Relaxed crystal structures

AgHg2GaSe4 (Cm), relaxed in r2SCAN+rVV10:
{"group": "Cm", "cell": {"a": 15.415, "b": 4.156, "c": 7.327, "beta": 115}, "sites": [["Ag", "2a", 0, 0, 0], ["Hg", "2a", 0.2103, 0, 0.8056], ["Hg", "2a", 0.7611, 0, 0.426], ["Ga", "2a", 0.4834, 0, 0.4352], ["Se", "2a", 0.0254, 0, 0.6568], ["Se", "2a", 0.3113, 0, 0.261], ["Se", "2a", 0.5669, 0, 0.2284], ["Se", "2a", 0.8119, 0, 0.811]]}

AgCd2GaTe4 (Cm), relaxed in r2SCAN+rVV10:
{"group": "Cm", "cell": {"a": 16.555, "b": 4.478, "c": 7.805, "beta": 116.32}, "sites": [["Ag", "2a", 0, 0, 0], ["Cd", "2a", 0.2347, 0, 0.881], ["Cd", "2a", 0.7539, 0, 0.4281], ["Ga", "2a", 0.4962, 0, 0.463], ["Te", "2a", 0.0439, 0, 0.6893], ["Te", "2a", 0.3167, 0, 0.2967], ["Te", "2a", 0.565, 0, 0.2223], ["Te", "2a", 0.8144, 0, 0.8169]]}

AgCd2GaTe4 (I-42m), relaxed in r2SCAN+rVV10:
{"group": "I-42m", "cell": {"a": 6.424, "c": 12.54}, "sites": [["Ag", "2a", 0, 0, 0], ["Cd", "4d", 0, 0.5, 0.25], ["Ga", "2b", 0, 0, 0.5], ["Te", "8i", 0.2396, 0.2396, 0.3823]]}

AgZn2GaSe4 (Cm), relaxed in r2SCAN+rVV10:
{"group": "Cm", "cell": {"a": 14.868, "b": 4.003, "c": 7.031, "beta": 116.02}, "sites": [["Ag", "2a", 0, 0, 0], ["Zn", "2a", 0.2512, 0, 0.9035], ["Zn", "2a", 0.7672, 0, 0.4354], ["Ga", "2a", 0.5131, 0, 0.4777], ["Se", "2a", 0.0645, 0, 0.7073], ["Se", "2a", 0.3274, 0, 0.3087], ["Se", "2a", 0.5865, 0, 0.2423], ["Se", "2a", 0.8104, 0, 0.8077]]}

Cd2AuGaSe4 (Cm), relaxed in r2SCAN+rVV10:
{"group": "Cm", "cell": {"a": 14.259, "b": 4.209, "c": 7.187, "beta": 109.36}, "sites": [["Au", "2a", 0, 0, 0], ["Cd", "2a", 0.2022, 0, 0.9846], ["Cd", "2a", 0.7108, 0, 0.5196], ["Ga", "2a", 0.4544, 0, 0.4776], ["Se", "2a", 0.021, 0, 0.6663], ["Se", "2a", 0.2789, 0, 0.3781], ["Se", "2a", 0.5333, 0, 0.2319], ["Se", "2a", 0.7872, 0, 0.8965]]}

AgZn2GaTe4 (Cm), relaxed in r2SCAN+rVV10:
{"group": "Cm", "cell": {"a": 16.039, "b": 4.323, "c": 7.531, "beta": 116.59}, "sites": [["Ag", "2a", 0, 0, 0], ["Zn", "2a", 0.2494, 0, 0.8997], ["Zn", "2a", 0.7623, 0, 0.4316], ["Ga", "2a", 0.5088, 0, 0.4772], ["Te", "2a", 0.0632, 0, 0.7139], ["Te", "2a", 0.3213, 0, 0.3054], ["Te", "2a", 0.5803, 0, 0.2326], ["Te", "2a", 0.8119, 0, 0.8099]]}
